Relaxed crystal structures

Nd3Lu (Pm-3m), relaxed in r2SCAN:
{"group": "Pm-3m", "cell": {"a": 5.128}, "sites": [["Nd", "3c", 0, 0.5, 0.5], ["Lu", "1a", 0, 0, 0]]}

LuMgPb (I4/mmm), relaxed in r2SCAN:
{"group": "I4/mmm", "cell": {"a": 4.374, "c": 15.783}, "sites": [["Lu", "4e", 0, 0, 0.1644], ["Mg", "4c", 0, 0.5, 0], ["Pb", "4e", 0, 0, 0.3599]]}

Lu3Sc (P63/mmc), relaxed in r2SCAN:
{"group": "P6_3/mmc", "cell": {"a": 6.86, "c": 5.536}, "sites": [["Lu", "6h", 0.8321, 0.6642, 0.25], ["Sc", "2c", "1/3", "2/3", 0.25]]}

Lu3Sc (P63/mmc), relaxed in PBEsol:
{"group": "P6_3/mmc", "cell": {"a": 6.808, "c": 5.287}, "sites": [["Lu", "6h", 0.8319, 0.6638, 0.25], ["Sc", "2c", "1/3", "2/3", 0.25]]}

LuAl2 (Fd-3m), relaxed in r2SCAN:
{"group": "Fd-3m", "origin": 2, "cell": {"a": 7.703}, "sites": [["Lu", "8a", 0.125, 0.125, 0.125], ["Al", "16d", 0.5, 0.5, 0.5]]}

LuZnSn (P63/mmc), relaxed in r2SCAN:
{"group": "P6_3/mmc", "cell": {"a": 4.408, "c": 15.662}, "sites": [["Lu", "2a", 0, 0, 0], ["Lu", "2b", 0, 0, 0.25], ["Zn", "4f", "1/3", "2/3", 0.1633], ["Sn", "4f", "1/3", "2/3", 0.6126]]}

ErLuIn (P63/mmc), relaxed in r2SCAN:
{"group": "P6_3/mmc", "cell": {"a": 5.266, "c": 6.63}, "sites": [["Er", "2a", 0, 0, 0], ["Lu", "2c", "1/3", "2/3", 0.25], ["In", "2d", "1/3", "2/3", 0.75]]}

LuZnSn (P63mc), relaxed in r2SCAN:
{"group": "P6_3mc", "cell": {"a": 4.635, "c": 6.825}, "sites": [["Lu", "2a", 0, 0, 0], ["Zn", "2b", "1/3", "2/3", 0.2759], ["Sn", "2b", "1/3", "2/3", 0.7434]]}
